Relaxed structures: R-3m Y2C(0001) on Fm-3m Cu(100)

5 cells of Y2C(0001) on 9 of Cu(100), with [1-210] along [001]; the film is strained by +2.8% and −1.1% in the plane and −0.4% along its normal. The learned potential PET-MAD placed the film on the substrate, for up to three pairs of terminations. DFT then relaxed up to 6 Å on each side of the interface, with the rest of the substrate held and the rest of the film rigid, and the same atoms of each slab alone.

The interface (10 C, 63 Cu and 20 Y atoms), relaxed in r2SCAN+rVV10:
93
Lattice="2.5239 2.5239 0 -12.6197 10.0957 0 0 0 35.84" pbc="T T F"
Cu -2.524 2.523 7.024
Cu 0 2.523 7.024
Cu 2.524 2.523 7.024
Cu -5.048 5.047 7.024
Cu -2.524 5.047 7.024
Cu -7.572 7.571 7.024
Cu -5.048 7.571 7.024
Cu -10.096 10.095 7.024
Cu -7.572 10.095 7.024
Cu -1.263 1.261 8.742
Cu 1.261 1.261 8.742
Cu -3.787 3.785 8.742
Cu -1.263 3.784 8.742
Cu -6.311 6.308 8.742
Cu -3.787 6.308 8.742
Cu -8.834 8.832 8.742
Cu -6.311 8.832 8.742
Cu -8.834 11.356 8.742
Cu 0.001 0.001 10.52
Cu -2.523 2.525 10.52
Cu 0.001 2.525 10.52
Cu -5.047 5.049 10.52
Cu -2.523 5.049 10.52
Cu -7.571 7.573 10.52
Cu -5.047 7.573 10.52
Cu -10.095 10.097 10.52
Cu -7.571 10.097 10.52
Cu -1.262 1.262 12.273
Cu 1.262 1.262 12.273
Cu -3.786 3.786 12.273
Cu -1.262 3.786 12.273
Cu -6.31 6.31 12.273
Cu -3.786 6.31 12.273
Cu -8.834 8.834 12.273
Cu -6.31 8.834 12.273
Cu -8.834 11.358 12.273
Cu -2.537 2.533 14.043
Cu 0.001 2.516 14.043
Cu -2.532 5.062 14.046
Cu -7.577 7.569 14.042
Cu -5.035 7.558 14.042
Cu -12.604 10.083 14.042
Cu -10.094 10.102 14.048
Cu -7.586 10.111 14.038
Cu -5.036 5.043 14.051
Cu -6.329 8.838 15.744
Cu -1.247 1.233 15.757
Cu -1.301 3.818 15.789
Cu -6.277 6.273 15.805
Cu -8.864 8.868 15.82
Cu -11.328 11.332 15.836
Cu -3.793 3.809 15.854
Cu -3.768 6.307 15.86
Cu -8.825 11.367 15.858
Cu -0.04 2.53 17.441
Cu -7.58 7.546 17.414
Cu -2.482 2.456 17.517
Cu -5.118 7.623 17.569
Cu -7.519 10.047 17.642
Cu -0.026 0.04 17.664
Cu -5.031 5.08 17.667
Cu -2.492 5.064 17.68
Cu -10.069 10.122 17.65
Y 0.483 2.286 20.109
Y -3.101 3.334 20.095
Y -4.059 6.805 20.094
Y -7.617 7.872 20.105
Y -8.631 11.38 20.084
C -1.054 3.818 21.449
C -5.593 8.362 21.44
C -0.042 0.283 21.461
C -4.59 4.82 21.486
C -9.133 9.371 21.473
Y -1.556 1.797 22.769
Y -2.561 5.318 22.794
Y -6.094 6.335 22.771
Y -7.107 9.871 22.779
Y -10.633 10.872 22.787
Y -0.052 0.282 26.139
Y -1.062 3.816 26.139
Y -4.596 4.825 26.139
Y -5.605 8.359 26.139
Y -9.139 9.368 26.139
C -1.574 1.799 27.523
C -2.583 5.333 27.523
C -6.117 6.342 27.523
C -7.127 9.876 27.523
C -10.66 10.885 27.523
Y 0.448 2.302 28.801
Y -3.086 3.312 28.801
Y -4.095 6.845 28.801
Y -7.629 7.855 28.801
Y -8.639 11.388 28.801

The strained slab of R-3m Y2C(0001) alone (10 C and 20 Y atoms), relaxed in r2SCAN+rVV10:
30
Lattice="2.5239 2.5239 0 -12.6197 10.0957 0 0 0 22.4" pbc="T T F"
Y 0.469 2.295 6.926
Y -3.065 3.304 6.926
Y -4.074 6.838 6.926
Y -7.608 7.847 6.926
Y -8.617 11.381 6.926
C -0.026 0.267 8.124
C -1.035 3.8 8.124
C -4.569 4.81 8.124
C -5.579 8.343 8.124
C -9.112 9.353 8.124
Y -1.551 1.79 9.58
Y -2.561 5.324 9.58
Y -6.094 6.334 9.58
Y -7.104 9.867 9.58
Y -10.637 10.877 9.58
Y -0.04 0.285 12.885
Y -1.05 3.819 12.885
Y -4.583 4.828 12.885
Y -5.593 8.362 12.885
Y -9.126 9.371 12.885
C -1.561 1.802 14.268
C -2.571 5.336 14.268
C -6.105 6.345 14.268
C -7.114 9.879 14.268
C -10.648 10.888 14.268
Y 0.46 2.305 15.546
Y -3.074 3.315 15.546
Y -4.083 6.848 15.546
Y -7.617 7.858 15.546
Y -8.626 11.391 15.546
